Relaxed structures from a DFT study of these cases:
- HfCl4 adsorbed on a full inhibitor layer of bis(dimethylamino)dimethylsilane (bound by SiMe2(NMe2)2 + 2 H* → SiC4H13N* + C2H7N; 2.0 per nm²) on amorphous WO3 with 4.1 OH per nm² (a model of tungsten's native oxide)
- the reaction [C4H12NSi]H* + HfCl4 → [C4H12NSi]HfCl3* + HCl at a full inhibitor layer of bis(dimethylamino)dimethylsilane (bound by SiMe2(NMe2)2 + 2 H* → SiC4H13N* + C2H7N; 2.0 per nm²) on amorphous WO3 with 4.1 OH per nm² (a model of tungsten's native oxide)
- HfCl4 adsorbed on a full inhibitor layer of bis(dimethylamino)dimethylsilane (bound by SiMe2(NMe2)2 + 2 H* → SiC4H13N* + C2H7N; 2.0 per nm²), less one molecule per cell, on amorphous WO3 with 4.1 OH per nm² (a model of tungsten's native oxide)
- the reaction O-H* + HfCl4 → O-HfCl3* + HCl at a full inhibitor layer of bis(dimethylamino)dimethylsilane (bound by SiMe2(NMe2)2 + 2 H* → SiC4H13N* + C2H7N; 2.0 per nm²), less one molecule per cell, on amorphous WO3 with 4.1 OH per nm² (a model of tungsten's native oxide)
- the reaction O-[C4H13NSi]* + HfCl4 → O-HfCl3* + [C4H13NSi]Cl at a full inhibitor layer of bis(dimethylamino)dimethylsilane (bound by SiMe2(NMe2)2 + 2 H* → SiC4H13N* + C2H7N; 2.0 per nm²), less one molecule per cell, on amorphous WO3 with 4.1 OH per nm² (a model of tungsten's native oxide)

They can include metastable forms and reference structures, such as a clean host or a free molecule. Learned potentials proposed many of the starting structures, and made any amorphous part.

A slab (C8Cl4H28HfN2O75Si2W24), relaxed in r2SCAN+rVV10 with the first 41 atoms held:
144
Lattice="13 0 0 -6.5 11.2583 0 0 0 27.5" pbc="T T F"
O 9.265 6.312 6
O 4.03 7.802 6.834
O 5.083 1.396 6.901
O 6.802 7.093 6.995
W 8.525 6.497 7.505
O 9.619 2.319 7.848
W 5.19 7.299 7.954
O -4.59 11.031 8.09
O 8.461 4.839 8.161
O -3.351 7.589 8.39
W 5.209 1.922 8.495
O -0.436 8.037 8.541
O 4.078 3.421 8.591
O 6.772 2.964 8.651
O 0 2.267 8.779
O 4.562 5.848 8.786
O 1.914 5.646 9.039
W 8.707 3.062 9.056
O 5.324 8.605 9.173
O 6.236 0.538 9.312
O -2.498 9.727 9.434
O 3.776 1.086 9.534
O 7.17 6.813 9.628
W -1.751 8.041 9.59
W 3.143 4.679 9.686
W -3.952 10.958 9.659
O -5.116 9.355 10.006
O -2.032 6.262 10.066
O 8.383 1.628 10.191
O 9.856 3.882 10.182
O 2.038 3.284 10.321
W 0.402 2.379 10.407
O 1.269 0.734 10.642
W 6.707 8.163 10.662
O -0.513 4.042 10.75
W 7.045 0.512 11.014
O 11.819 1.503 11.228
O 2.555 7.682 11.188
O 1.342 10.29 11.179
O 3.686 5.254 11.291
O -0.996 8.367 11.286
O 5.678 9.831 11.327
W -1.927 4.963 11.426
O 5.284 7.285 11.623
O 5.38 0.153 11.76
O -3.507 10.346 11.783
O 9.231 5.753 11.976
O 7.757 7.917 12.2
W 5.108 11.237 12.223
O -1.016 6.094 12.447
W 3.589 7.045 12.364
O 7.242 1.631 12.564
O 3.246 1.606 12.682
O 3.448 10.977 12.721
O 10.553 3.736 12.76
O 0.626 2.803 12.856
W 3.896 0.057 12.956
O 1.062 8.857 13.227
W 8.77 6.802 13.338
W -0.689 8.158 13.269
O -2.713 7.701 13.402
O 2.322 6.073 13.485
O 3.647 8.451 13.562
O 6.106 11.245 13.667
O -1.378 9.702 13.793
O 4.606 5.698 13.948
O 7.152 5.98 13.964
O 5.297 0.941 14.257
W 2.346 9.739 14.346
W 6.839 1.808 14.401
O 7.921 0.015 14.505
O 8.629 2.779 14.478
W 0.706 3.259 14.529
O 6.138 3.465 14.461
O 9.591 5.404 14.536
W 10.165 3.66 14.636
O -3.729 10.855 14.555
O 10.952 1.798 14.692
O 2.625 3.457 14.655
O -0.899 4.107 14.74
O -0.383 7.255 14.727
O 8.233 8.138 14.941
W 3.154 5.224 14.994
H 0.539 5.832 15.292
O 3.946 10.472 15.332
W 6.248 5.28 15.403
O 0.432 1.812 15.518
O 1.158 5.081 15.489
W -4.694 9.773 15.642
W 11.714 0.468 15.683
O 1.846 8.867 15.74
O 4.496 4.579 16.141
H -1.388 10.422 16.134
O 6.675 10.449 16.075
H 4.101 1.966 16.193
H -1.856 6.334 16.214
O 3.125 6.694 16.242
H 2.497 7.47 16.187
O 6.937 1.627 16.308
O 7.548 4.732 16.379
O 5.776 6.75 16.357
O 10.24 3.677 16.519
H -2.631 7.768 16.926
H 0.009 9.702 16.938
C -2.16 6.812 17.14
O -3.839 9.646 17.118
C -0.831 10.392 17.07
C 3.782 1.796 17.219
H 3.331 0.81 17.315
O 11.356 0.976 17.269
H 9.03 5.823 17.287
H 3.077 2.572 17.516
Si 6.369 0.757 17.558
H -0.068 4.77 17.631
H -1.287 6.971 17.772
H -1.48 9.988 17.85
N -3.127 5.941 17.871
Si 10.543 4.205 18.022
Hf 4.545 6.655 18.022
N 4.961 1.858 18.135
H 5.309 2.837 18.128
C -0.664 4.291 18.407
H -0.305 3.263 18.513
H 8.514 0.285 18.579
Cl 3.116 8.518 18.565
Cl 2.775 5.169 18.877
C 7.538 0.59 18.968
Cl 5.96 4.809 19.019
H -3.858 7.596 18.958
H 8.46 3.486 19.063
Cl 6.237 8.035 19.065
C -3.554 6.569 19.154
H 9.78 2.31 19.287
C 9.521 3.369 19.289
H -0.458 4.803 19.349
C 4.521 1.61 19.537
H 4.13 0.595 19.61
H 7.669 1.496 19.554
H 8.597 6.023 19.558
H 0.7 11.049 19.631
H 3.744 2.332 19.786
H -2.713 6.553 19.848
H 5.363 1.741 20.21
H 9.713 3.765 20.288

A slab (C8H28N2O75Si2W24), relaxed in r2SCAN+rVV10 with the first 41 atoms held:
139
Lattice="13 0 0 -6.5 11.2583 0 0 0 27.5" pbc="T T F"
O 9.265 6.312 6
O 4.03 7.802 6.834
O 5.083 1.396 6.901
O 6.802 7.093 6.995
W 8.525 6.497 7.505
O 9.619 2.319 7.848
W 5.19 7.299 7.954
O -4.59 11.031 8.09
O 8.461 4.839 8.161
O -3.351 7.589 8.39
W 5.209 1.922 8.495
O -0.436 8.037 8.541
O 4.078 3.421 8.591
O 6.772 2.964 8.651
O 0 2.267 8.779
O 4.562 5.848 8.786
O 1.914 5.646 9.039
W 8.707 3.062 9.056
O 5.324 8.605 9.173
O 6.236 0.538 9.312
O -2.498 9.727 9.434
O 3.776 1.086 9.534
O 7.17 6.813 9.628
W -1.751 8.041 9.59
W 3.143 4.679 9.686
W -3.952 10.958 9.659
O -5.116 9.355 10.006
O -2.032 6.262 10.066
O 8.383 1.628 10.191
O 9.856 3.882 10.182
O 2.038 3.284 10.321
W 0.402 2.379 10.407
O 1.269 0.734 10.642
W 6.707 8.163 10.662
O -0.513 4.042 10.75
W 7.045 0.512 11.014
O 11.819 1.503 11.228
O 2.555 7.682 11.188
O 1.342 10.29 11.179
O 3.686 5.254 11.291
O -0.996 8.367 11.286
O 5.693 9.831 11.339
W -1.935 4.958 11.425
O 5.272 7.289 11.62
O 5.397 0.135 11.769
O -3.503 10.385 11.783
O 9.211 5.708 11.996
O 7.733 7.886 12.202
W 5.109 11.239 12.222
O -1.02 6.083 12.443
W 3.585 7.051 12.368
O 7.209 1.716 12.504
O 3.278 1.679 12.598
O 3.45 10.977 12.707
O 10.569 3.723 12.777
W 3.893 0.131 12.94
O 0.67 2.809 12.853
W 8.736 6.777 13.345
O -2.735 7.692 13.342
W -0.76 8.163 13.274
O 1.014 8.824 13.273
O 2.335 6.017 13.447
O 3.593 8.463 13.56
O 12.585 0.016 13.682
O -1.432 9.7 13.814
O 4.616 5.859 14.076
O 7.249 5.931 14.091
O 5.279 0.958 14.242
W 6.788 1.923 14.325
W 2.298 9.763 14.339
O 7.928 0.043 14.394
O 6.076 3.51 14.388
O 8.603 2.866 14.469
W 0.737 3.255 14.528
O -3.78 10.993 14.509
W 10.166 3.683 14.64
O 9.683 5.442 14.569
O -0.486 7.231 14.746
O 10.903 1.81 14.775
O 2.617 3.506 14.789
O -0.892 4.073 14.758
O -4.711 8.233 14.883
W 3.118 5.348 15.061
H 0.503 5.863 15.13
O 3.941 10.471 15.311
O 1.091 5.118 15.427
O 0.425 1.81 15.523
W 6.163 5.507 15.595
W -4.674 9.855 15.597
W 11.698 0.455 15.693
O 1.797 8.992 15.811
H -1.25 6.04 16.13
H 2.387 7.612 16.105
O 6.68 10.452 16.081
H 3.962 1.286 16.211
O 7.001 1.654 16.206
O 4.463 4.681 16.22
O 2.882 6.741 16.231
O 6.035 7.049 16.326
H -2.45 7.88 16.462
O 10.255 3.76 16.572
O 7.212 4.646 16.677
H -3.564 6.52 16.759
O -3.762 9.77 17.047
H 2.874 2.331 17.14
H 5.024 3.2 17.102
N -1.506 6.134 17.126
C -2.684 7.05 17.121
C 3.722 1.652 17.209
H -1.15 10.512 17.158
O 11.357 0.882 17.313
H -0.185 7.765 17.288
H 0.423 3.749 17.523
Si 6.48 1.381 17.687
N 4.897 2.398 17.749
H 0.542 6.195 17.665
Si -1.943 4.448 17.788
C -0.349 6.806 17.779
H 3.487 0.815 17.864
H 0.43 10.288 17.908
C -0.492 10.876 17.951
H -2.853 7.422 18.128
C -0.349 3.656 18.286
H -0.527 2.593 18.458
H 7.762 3.157 18.706
H 8.607 1.613 18.78
H -0.578 6.957 18.834
C 7.636 2.096 18.926
H 8.991 5.145 18.93
H -0.976 10.69 18.914
H 3.668 3.584 18.979
C 4.583 2.998 19.068
H 0.023 4.108 19.209
C 9.971 4.781 19.245
H 5.4 3.648 19.371
H 4.439 2.207 19.803
H 9.828 3.86 19.813
H -2.579 5.515 19.919
H 7.333 1.96 19.965

A slab (C8H28N2O75Si2W24), relaxed in r2SCAN+rVV10 with the first 41 atoms held:
139
Lattice="13 0 0 -6.5 11.2583 0 0 0 27.5" pbc="T T F"
O 9.265 6.312 6
O 4.03 7.802 6.834
O 5.083 1.396 6.901
O 6.802 7.093 6.995
W 8.525 6.497 7.505
O 9.619 2.319 7.848
W 5.19 7.299 7.954
O -4.59 11.031 8.09
O 8.461 4.839 8.161
O -3.351 7.589 8.39
W 5.209 1.922 8.495
O -0.436 8.037 8.541
O 4.078 3.421 8.591
O 6.772 2.964 8.651
O 0 2.267 8.779
O 4.562 5.848 8.786
O 1.914 5.646 9.039
W 8.707 3.062 9.056
O 5.324 8.605 9.173
O 6.236 0.538 9.312
O -2.498 9.727 9.434
O 3.776 1.086 9.534
O 7.17 6.813 9.628
W -1.751 8.041 9.59
W 3.143 4.679 9.686
W -3.952 10.958 9.659
O -5.116 9.355 10.006
O -2.032 6.262 10.066
O 8.383 1.628 10.191
O 9.856 3.882 10.182
O 2.038 3.284 10.321
W 0.402 2.379 10.407
O 1.269 0.734 10.642
W 6.707 8.163 10.662
O -0.513 4.042 10.75
W 7.045 0.512 11.014
O 11.819 1.503 11.228
O 2.555 7.682 11.188
O 1.342 10.29 11.179
O 3.686 5.254 11.291
O -0.996 8.367 11.286
O 5.686 9.838 11.326
W -1.929 4.963 11.416
O 5.275 7.294 11.624
O 5.385 0.146 11.772
O -3.508 10.371 11.797
O 9.222 5.713 11.979
O 7.752 7.893 12.192
W 5.114 11.237 12.227
O -1.022 6.086 12.45
W 3.585 7.047 12.37
O 7.197 1.698 12.513
O 3.253 1.633 12.693
O 10.564 3.713 12.741
O 3.455 10.965 12.719
O 0.672 2.824 12.864
W 3.904 0.083 12.965
W 8.732 6.76 13.335
W -0.744 8.139 13.281
O 1.028 8.831 13.251
O -2.732 7.666 13.401
O 2.313 6.027 13.458
O 3.608 8.456 13.561
O 6.114 11.237 13.673
O -1.414 9.693 13.797
O 4.596 5.838 14.038
O 7.198 5.929 14.01
O 5.289 0.961 14.283
W 6.812 1.908 14.347
W 2.3 9.754 14.323
O 7.913 0.028 14.419
O 8.623 2.788 14.422
O 6.11 3.503 14.435
W 0.729 3.256 14.546
W 10.173 3.643 14.597
O 9.616 5.384 14.561
O -3.737 10.881 14.575
O 10.94 1.776 14.677
O -0.91 4.065 14.748
O -0.419 7.251 14.747
O 2.614 3.501 14.807
O 8.235 8.159 14.888
W 3.097 5.346 15.056
H 0.457 5.831 15.268
O 3.936 10.473 15.323
O 0.433 1.8 15.525
O 1.081 5.088 15.482
W 6.147 5.532 15.543
W -4.716 9.771 15.618
W 11.699 0.455 15.672
O 1.819 8.97 15.793
H -1.454 10.452 15.974
H 2.376 7.601 16.114
O 6.656 10.43 16.076
O 4.486 4.691 16.188
H -1.793 6.252 16.218
O 2.889 6.736 16.223
O 5.97 7.093 16.223
O 7.034 1.667 16.272
H 3.258 1.078 16.378
O 10.195 3.606 16.506
O 7.324 4.803 16.617
H 4.779 2.801 16.673
H -2.705 7.701 16.671
H -0.068 9.886 16.882
C -0.964 10.515 16.942
H 8.939 5.754 17.008
C -2.25 6.788 17.043
O -3.893 9.594 17.115
O 11.358 0.954 17.273
Si 6.129 0.934 17.378
C 3.327 1.55 17.354
H 2.569 2.329 17.427
N 4.676 2.165 17.481
H -0.242 4.77 17.743
N -3.294 5.937 17.684
H -1.627 10.103 17.704
H -1.495 7.037 17.787
Si 10.362 4.216 17.975
H 3.183 0.808 18.137
C -0.879 4.337 18.517
H -4.213 7.627 18.541
H 5.703 3.587 18.649
H 3.948 3.805 18.586
C 4.746 3.069 18.661
H -0.535 3.315 18.702
H 8.212 3.52 18.801
C 9.079 6.622 18.842
H 7.794 0.274 18.987
C 6.873 0.859 19.072
H 9.48 2.362 19.236
C 9.229 3.423 19.184
H 8.203 6.059 19.153
H -0.754 4.909 19.44
H 7.124 1.809 19.533
H 4.64 2.482 19.572
H 6.205 0.31 19.741
H -3.201 6.68 19.659
H 9.289 3.847 20.188

A slab (C8Cl4H28HfN2O75Si2W24), relaxed in r2SCAN+rVV10 with the first 41 atoms held:
144
Lattice="13 0 0 -6.5 11.2583 0 0 0 27.5" pbc="T T F"
O 9.265 6.312 6
O 4.03 7.802 6.834
O 5.083 1.396 6.901
O 6.802 7.093 6.995
W 8.525 6.497 7.505
O 9.619 2.319 7.848
W 5.19 7.299 7.954
O -4.59 11.031 8.09
O 8.461 4.839 8.161
O -3.351 7.589 8.39
W 5.209 1.922 8.495
O -0.436 8.037 8.541
O 4.078 3.421 8.591
O 6.772 2.964 8.651
O 0 2.267 8.779
O 4.562 5.848 8.786
O 1.914 5.646 9.039
W 8.707 3.062 9.056
O 5.324 8.605 9.173
O 6.236 0.538 9.312
O -2.498 9.727 9.434
O 3.776 1.086 9.534
O 7.17 6.813 9.628
W -1.751 8.041 9.59
W 3.143 4.679 9.686
W -3.952 10.958 9.659
O -5.116 9.355 10.006
O -2.032 6.262 10.066
O 8.383 1.628 10.191
O 9.856 3.882 10.182
O 2.038 3.284 10.321
W 0.402 2.379 10.407
O 1.269 0.734 10.642
W 6.707 8.163 10.662
O -0.513 4.042 10.75
W 7.045 0.512 11.014
O 11.819 1.503 11.228
O 2.555 7.682 11.188
O 1.342 10.29 11.179
O 3.686 5.254 11.291
O -0.996 8.367 11.286
O 5.696 9.827 11.333
W -1.929 4.96 11.425
O 5.275 7.289 11.626
O 5.377 0.146 11.761
O -3.517 10.356 11.783
O 9.221 5.738 11.973
O 7.744 7.902 12.202
W 5.123 11.236 12.226
O -1.023 6.092 12.448
W 3.585 7.045 12.366
O 7.21 1.659 12.544
O 3.254 1.613 12.712
O 3.467 10.973 12.703
O 10.552 3.732 12.757
O 0.666 2.829 12.893
W 3.896 0.055 12.959
W 8.758 6.784 13.335
W -0.701 8.155 13.271
O 1.046 8.837 13.263
O 2.293 6.026 13.43
O -2.735 7.695 13.389
O 3.607 8.419 13.595
O 6.109 11.255 13.682
O -1.401 9.695 13.791
O 4.585 5.737 14.012
O 7.149 5.937 13.972
O 5.3 0.918 14.267
W 6.838 1.795 14.388
O 8.602 2.792 14.446
W 2.329 9.732 14.397
O 7.936 0.045 14.458
O 6.101 3.446 14.48
O 9.587 5.399 14.54
W 0.711 3.256 14.573
W 10.151 3.648 14.63
O -3.734 10.852 14.562
O 10.907 1.779 14.712
O -0.435 7.24 14.729
O -0.932 4.052 14.767
O 2.608 3.472 14.851
O 8.209 8.13 14.926
W 3.073 5.31 14.998
H 0.444 5.872 15.207
O 3.955 10.453 15.327
O 1.067 5.119 15.417
W 6.236 5.247 15.412
O 0.402 1.796 15.546
W -4.709 9.763 15.63
W 11.705 0.462 15.688
O 1.797 8.992 15.825
O 6.663 10.427 16.082
H -1.465 10.455 16.138
H 4.103 1.909 16.241
H -1.843 6.248 16.172
O 2.998 6.624 16.226
O 6.969 1.606 16.3
O 4.525 4.618 16.26
O 7.505 4.676 16.419
O 5.851 6.767 16.381
O 10.175 3.655 16.52
H -2.635 7.723 16.759
H -0.086 9.654 16.895
C -2.174 6.784 17.054
O -3.873 9.61 17.117
C -0.882 10.388 17.055
H 8.996 5.834 17.21
O 11.339 0.944 17.284
C 3.829 1.773 17.284
H 3.387 0.789 17.435
Si 6.414 0.709 17.53
H 3.132 2.556 17.579
H -0.152 4.762 17.654
Hf 4.38 6.326 17.726
H -1.328 6.986 17.708
N -3.17 5.962 17.803
H -1.526 10.011 17.853
H 5.412 2.828 18.041
Si 10.46 4.216 18.008
N 5.05 1.87 18.144
C -0.755 4.276 18.422
H 8.574 0.181 18.474
H -0.405 3.244 18.518
Cl 4.229 8.435 18.748
H -3.896 7.668 18.803
C 7.612 0.474 18.907
Cl 2.57 5.097 18.894
H 8.353 3.501 19.018
C -3.596 6.65 19.052
Cl 5.947 5.092 19.154
H 9.694 2.373 19.339
C 9.408 3.425 19.284
H -0.564 4.782 19.371
H 1.281 6.784 19.378
H 7.776 1.351 19.528
H 8.565 6.116 19.492
H 0.785 10.906 19.543
C 4.681 1.706 19.576
H 4.308 0.693 19.726
H -2.751 6.679 19.739
Cl 0.402 7.685 19.744
H 3.906 2.43 19.824
H 5.553 1.88 20.2
H 9.558 3.869 20.27

A slab (C8Cl3H27HfN2O75Si2W24), relaxed in r2SCAN+rVV10 with the first 41 atoms held:
142
Lattice="13 0 0 -6.5 11.2583 0 0 0 27.5" pbc="T T F"
O 9.265 6.312 6
O 4.03 7.802 6.834
O 5.083 1.396 6.901
O 6.802 7.093 6.995
W 8.525 6.497 7.505
O 9.619 2.319 7.848
W 5.19 7.299 7.954
O -4.59 11.031 8.09
O 8.461 4.839 8.161
O -3.351 7.589 8.39
W 5.209 1.922 8.495
O -0.436 8.037 8.541
O 4.078 3.421 8.591
O 6.772 2.964 8.651
O 0 2.267 8.779
O 4.562 5.848 8.786
O 1.914 5.646 9.039
W 8.707 3.062 9.056
O 5.324 8.605 9.173
O 6.236 0.538 9.312
O -2.498 9.727 9.434
O 3.776 1.086 9.534
O 7.17 6.813 9.628
W -1.751 8.041 9.59
W 3.143 4.679 9.686
W -3.952 10.958 9.659
O -5.116 9.355 10.006
O -2.032 6.262 10.066
O 8.383 1.628 10.191
O 9.856 3.882 10.182
O 2.038 3.284 10.321
W 0.402 2.379 10.407
O 1.269 0.734 10.642
W 6.707 8.163 10.662
O -0.513 4.042 10.75
W 7.045 0.512 11.014
O 11.819 1.503 11.228
O 2.555 7.682 11.188
O 1.342 10.29 11.179
O 3.686 5.254 11.291
O -0.996 8.367 11.286
O 5.694 9.827 11.332
W -1.929 4.961 11.423
O 5.276 7.288 11.626
O 5.378 0.147 11.761
O -3.515 10.357 11.784
O 9.218 5.736 11.976
O 7.745 7.904 12.203
W 5.122 11.236 12.227
O -1.024 6.091 12.447
W 3.585 7.047 12.366
O 7.215 1.658 12.544
O 3.254 1.617 12.704
O 3.466 10.975 12.707
O 10.55 3.731 12.757
O 0.663 2.822 12.882
W 3.896 0.06 12.957
W 8.758 6.786 13.336
W -0.699 8.159 13.271
O 1.045 8.841 13.265
O 2.298 6.028 13.43
O -2.735 7.696 13.389
O 3.606 8.425 13.592
O 6.11 11.252 13.681
O -1.403 9.698 13.793
O 4.59 5.748 14.018
O 7.148 5.958 13.988
O 5.3 0.925 14.263
W 6.837 1.806 14.385
W 2.332 9.736 14.4
O 7.935 0.046 14.469
O 8.609 2.788 14.451
O 6.112 3.456 14.464
O 9.59 5.401 14.545
W 0.713 3.251 14.562
W 10.155 3.65 14.628
O -3.735 10.861 14.561
O 10.913 1.779 14.711
O -0.435 7.242 14.729
O 2.608 3.466 14.83
O -0.928 4.051 14.76
O 8.219 8.137 14.936
W 3.079 5.303 14.997
H 0.45 5.864 15.196
O 3.957 10.455 15.33
O 1.07 5.111 15.406
W 6.236 5.257 15.427
O 0.408 1.794 15.541
W -4.704 9.771 15.633
W 11.71 0.465 15.689
O 1.804 8.985 15.824
H -1.428 10.442 16.131
O 6.666 10.428 16.084
H 4.075 1.888 16.185
O 4.529 4.586 16.244
H -1.808 6.294 16.191
O 3.001 6.598 16.24
O 6.955 1.627 16.302
O 7.516 4.674 16.415
O 5.832 6.739 16.426
O 10.187 3.653 16.521
H -2.617 7.758 16.785
H -0.045 9.685 16.914
H 9.014 5.831 17.142
C -2.167 6.812 17.073
O -3.863 9.625 17.121
C -0.862 10.398 17.06
C 3.781 1.743 17.221
O 11.346 0.95 17.284
H 3.364 0.748 17.363
Si 6.38 0.747 17.531
H 3.059 2.508 17.503
H -0.147 4.775 17.633
N -3.183 5.974 17.774
Hf 4.342 6.239 17.769
H -1.336 6.997 17.753
H -1.516 10.014 17.847
H 5.318 2.84 18.019
Si 10.464 4.233 18.002
N 4.979 1.871 18.109
C -0.752 4.321 18.418
H 8.524 0.259 18.541
H -0.396 3.295 18.554
H -3.991 7.665 18.736
Cl 2.594 4.919 18.836
Cl 4.2 8.329 18.839
C 7.551 0.561 18.942
H 8.364 3.524 19.023
C -3.689 6.652 18.998
Cl 5.961 5.022 19.162
C 9.419 3.451 19.289
H -0.554 4.859 19.347
H 9.706 2.4 19.353
H 8.459 6.101 19.389
H 7.695 1.463 19.532
C 4.58 1.692 19.531
H 0.711 11.021 19.605
H 4.218 0.673 19.665
H -2.887 6.69 19.735
H 3.789 2.404 19.763
H 5.435 1.877 20.176
H 9.569 3.906 20.27

A slab (C8H28N2O75Si2W24), relaxed in r2SCAN+rVV10 with the first 41 atoms held:
139
Lattice="13 0 0 -6.5 11.2583 0 0 0 27.5" pbc="T T F"
O 9.265 6.312 6
O 4.03 7.802 6.834
O 5.083 1.396 6.901
O 6.802 7.093 6.995
W 8.525 6.497 7.505
O 9.619 2.319 7.848
W 5.19 7.299 7.954
O -4.59 11.031 8.09
O 8.461 4.839 8.161
O -3.351 7.589 8.39
W 5.209 1.922 8.495
O -0.436 8.037 8.541
O 4.078 3.421 8.591
O 6.772 2.964 8.651
O 0 2.267 8.779
O 4.562 5.848 8.786
O 1.914 5.646 9.039
W 8.707 3.062 9.056
O 5.324 8.605 9.173
O 6.236 0.538 9.312
O -2.498 9.727 9.434
O 3.776 1.086 9.534
O 7.17 6.813 9.628
W -1.751 8.041 9.59
W 3.143 4.679 9.686
W -3.952 10.958 9.659
O -5.116 9.355 10.006
O -2.032 6.262 10.066
O 8.383 1.628 10.191
O 9.856 3.882 10.182
O 2.038 3.284 10.321
W 0.402 2.379 10.407
O 1.269 0.734 10.642
W 6.707 8.163 10.662
O -0.513 4.042 10.75
W 7.045 0.512 11.014
O 11.819 1.503 11.228
O 2.555 7.682 11.188
O 1.342 10.29 11.179
O 3.686 5.254 11.291
O -0.996 8.367 11.286
W -1.938 4.958 11.431
O 5.706 9.828 11.376
O 5.276 7.279 11.613
O 5.391 0.143 11.766
O -3.504 10.38 11.784
O 9.216 5.702 11.993
O 7.728 7.874 12.198
W 5.107 11.248 12.233
O -1.016 6.083 12.443
W 3.592 7.06 12.363
O 7.219 1.701 12.506
O 3.258 1.664 12.642
O 3.447 10.992 12.718
O 10.576 3.74 12.811
W 3.894 0.115 12.946
O 0.63 2.823 12.875
W 8.738 6.767 13.348
O -2.738 7.695 13.325
W -0.76 8.159 13.275
O 1.021 8.834 13.29
O 2.338 6.026 13.421
O 3.608 8.473 13.557
O 12.558 0.084 13.705
O -1.428 9.696 13.814
O 4.601 5.871 14.08
O 7.238 5.904 14.072
O 5.288 0.935 14.243
W 6.784 1.918 14.322
O 6.034 3.488 14.344
W 2.313 9.766 14.346
O 7.944 0.045 14.42
O 8.583 2.89 14.461
W 0.709 3.267 14.547
O -3.753 10.947 14.529
O 9.672 5.47 14.574
W 10.146 3.702 14.676
O -0.485 7.223 14.741
O 2.584 3.514 14.814
O -0.925 4.067 14.828
O 10.86 1.847 14.925
O -4.729 8.197 14.873
W 3.086 5.36 15.05
H 0.465 5.919 15.016
O 1.055 5.165 15.324
O 3.966 10.479 15.334
O 0.414 1.829 15.563
W 6.136 5.469 15.56
W -4.637 9.804 15.618
W 11.718 0.46 15.749
O 1.831 8.988 15.824
H 2.384 7.62 16.107
O 6.733 10.456 16.084
H 3.968 1.246 16.167
O 6.991 1.661 16.205
O 4.424 4.672 16.198
O 2.839 6.723 16.252
O 6.066 6.99 16.343
H -0.936 5.695 16.392
O 10.135 3.895 16.612
O 7.124 4.524 16.631
H 9.004 6.9 16.813
H 2.84 2.268 17.069
H 4.972 3.19 17.07
O -3.702 9.657 17.05
C 3.702 1.609 17.158
H -1.681 7.793 17.189
H -1.118 10.502 17.164
O 11.421 0.825 17.39
N -1.049 5.782 17.411
H 0.066 7.577 17.397
Si 6.454 1.401 17.681
N 4.85 2.383 17.715
H -0.018 3.965 17.743
H 1.009 5.429 17.729
C -0.916 7.235 17.722
H 3.475 0.77 17.812
Si -2.743 5.006 17.774
C 9.089 6.422 17.789
H 0.45 10.319 17.947
C 0.056 5.011 18.045
H 8.093 6.065 18.05
C -0.484 10.89 17.965
H -3.605 7.18 18.513
H 7.63 3.23 18.725
H 8.568 1.738 18.783
H -1.032 7.376 18.797
C 7.569 2.16 18.933
H 3.576 3.542 18.924
H -0.983 10.709 18.92
C 4.5 2.974 19.029
H -0.047 5.085 19.125
H 5.297 3.639 19.349
H 11.046 3.316 19.408
C 10.445 4.225 19.445
H 4.358 2.178 19.76
H 9.459 3.955 19.823
H 7.273 1.992 19.969
H -2.116 4.919 20.166
